Relaxed structures: K(110) on TaN(10−11) (ε-TaN structure)

The metal film is strained to fit the substrate, and the learned potential PET-MAD placed it. DFT then relaxed the substrate's upper half and the film's two nearest planes, with the rest of the film rigid.

The strained film alone (24 K atoms), relaxed in r2SCAN+rVV10:
24
Lattice="-2.264 4.6691 0 -19.2579 -9.3381 0 0 0 33.9037" pbc="T T F"
K -12.289 -4.589 16.835
K -5.759 -1.254 16.924
K -3.786 2.449 16.867
K -18.543 -7.548 17.122
K -16.472 -3.718 17.094
K -10.121 -0.466 17.161
K -13.578 -2.352 20.654
K -2.858 0.014 20.682
K -7.218 0.84 20.733
K -15.661 -6.27 20.817
K -20.047 -5.484 20.804
K -9.322 -3.072 20.87
K -18.84 -7.791 24.678
K -12.421 -4.678 24.678
K -16.763 -3.9 24.678
K -6.002 -1.565 24.678
K -10.343 -0.787 24.678
K -3.924 2.326 24.678
K -15.631 -6.234 28.427
K -19.972 -5.456 28.427
K -9.211 -3.122 28.427
K -13.553 -2.343 28.427
K -2.792 -0.009 28.427
K -7.134 0.769 28.427

The substrate's slab alone (48 N and 48 Ta atoms), relaxed in r2SCAN+rVV10:
96
Lattice="-2.264 4.6691 0 -19.2579 -9.3381 0 0 0 33.9037" pbc="T T F"
N -19.403 -7.619 5.5
N -15.72 -2.95 5.5
N -9.774 -2.95 5.5
N -6.091 1.719 5.5
Ta -17.605 -2.812 6.058
Ta -11.659 -2.812 6.058
Ta -7.976 1.857 6.058
Ta -2.03 1.857 6.058
N -19.243 -4.224 6.328
N -13.296 -4.224 6.328
N -9.614 0.445 6.328
N -3.667 0.445 6.328
Ta -18.498 -6.09 6.386
Ta -14.816 -1.421 6.386
Ta -8.869 -1.421 6.386
Ta -5.187 3.248 6.386
Ta -21.306 -4.6 6.712
Ta -15.36 -4.6 6.712
Ta -11.678 0.069 6.712
Ta -5.731 0.069 6.712
N -16.674 -6.317 7.314
N -12.992 -1.648 7.314
N -7.045 -1.648 7.314
N -3.363 3.021 7.314
N -17.025 -3.621 7.854
N -11.078 -3.621 7.854
N -7.396 1.048 7.854
N -1.449 1.048 7.854
Ta -16.858 -8.174 8.383
Ta -13.176 -3.505 8.383
Ta -7.23 -3.505 8.383
Ta -3.547 1.164 8.383
Ta -19.828 -6.717 8.793
Ta -13.881 -6.717 8.793
N -20.725 -4.896 8.791
N -14.778 -4.896 8.791
Ta -10.199 -2.048 8.793
Ta -4.252 -2.048 8.793
N -11.096 -0.227 8.791
N -5.149 -0.227 8.791
Ta -16.853 -5.292 9.193
Ta -13.171 -0.623 9.193
Ta -7.224 -0.623 9.193
Ta -3.542 4.046 9.193
N -18.052 -7.003 9.752
N -14.37 -2.334 9.752
N -8.424 -2.333 9.752
N -4.741 2.335 9.752
N -18.456 -4.315 10.275
N -12.509 -4.315 10.275
N -8.827 0.354 10.275
N -2.88 0.354 10.275
Ta -20.541 -4.198 10.835
Ta -14.594 -4.198 10.835
Ta -10.912 0.471 10.835
Ta -4.965 0.471 10.835
Ta -15.316 -7.414 11.234
N -16.191 -5.582 11.237
Ta -11.634 -2.745 11.234
Ta -5.687 -2.745 11.234
N -12.509 -0.912 11.237
N -6.562 -0.912 11.237
Ta -2.005 1.924 11.234
N -2.88 3.757 11.237
Ta -18.275 -5.978 11.644
Ta -12.329 -5.978 11.644
Ta -8.646 -1.309 11.644
Ta -2.7 -1.309 11.644
N -19.482 -7.697 12.174
N -15.8 -3.028 12.174
N -9.854 -3.028 12.174
N -6.171 1.641 12.174
N -19.847 -4.974 12.714
N -13.9 -4.974 12.714
N -10.218 -0.305 12.714
N -4.271 -0.305 12.714
Ta -16.062 -4.943 13.316
Ta -12.379 -0.274 13.316
Ta -6.433 -0.274 13.316
Ta -2.751 4.395 13.316
Ta -18.896 -3.401 13.642
Ta -12.95 -3.401 13.642
Ta -9.267 1.268 13.642
Ta -3.321 1.268 13.642
N -17.636 -6.329 13.7
N -13.953 -1.66 13.7
N -8.007 -1.66 13.7
N -4.324 3.009 13.7
Ta -19.758 -6.741 13.97
Ta -16.076 -2.072 13.97
Ta -10.129 -2.072 13.97
Ta -6.447 2.597 13.97
N -17.135 -3.637 14.527
N -11.188 -3.637 14.527
N -7.506 1.032 14.527
N -1.56 1.032 14.527

The strained film alone (24 K atoms), relaxed in r2SCAN+rVV10:
24
Lattice="-2.264 4.6691 0 -19.2579 -9.3381 0 0 0 33.9037" pbc="T T F"
K -18.344 -8.105 16.577
K -11.925 -4.993 16.577
K -16.267 -4.214 16.577
K -5.506 -1.88 16.577
K -9.847 -1.102 16.577
K -3.428 2.011 16.577
K -15.134 -6.549 20.326
K -19.476 -5.771 20.326
K -8.715 -3.436 20.326
K -13.057 -2.658 20.326
K -2.296 -0.323 20.326
K -6.638 0.455 20.326
K -18.344 -8.105 24.075
K -11.925 -4.993 24.075
K -16.267 -4.214 24.075
K -5.506 -1.88 24.075
K -9.847 -1.102 24.075
K -3.428 2.011 24.075
K -15.134 -6.549 27.824
K -19.476 -5.771 27.824
K -8.715 -3.436 27.824
K -13.057 -2.658 27.824
K -2.296 -0.323 27.824
K -6.638 0.455 27.824
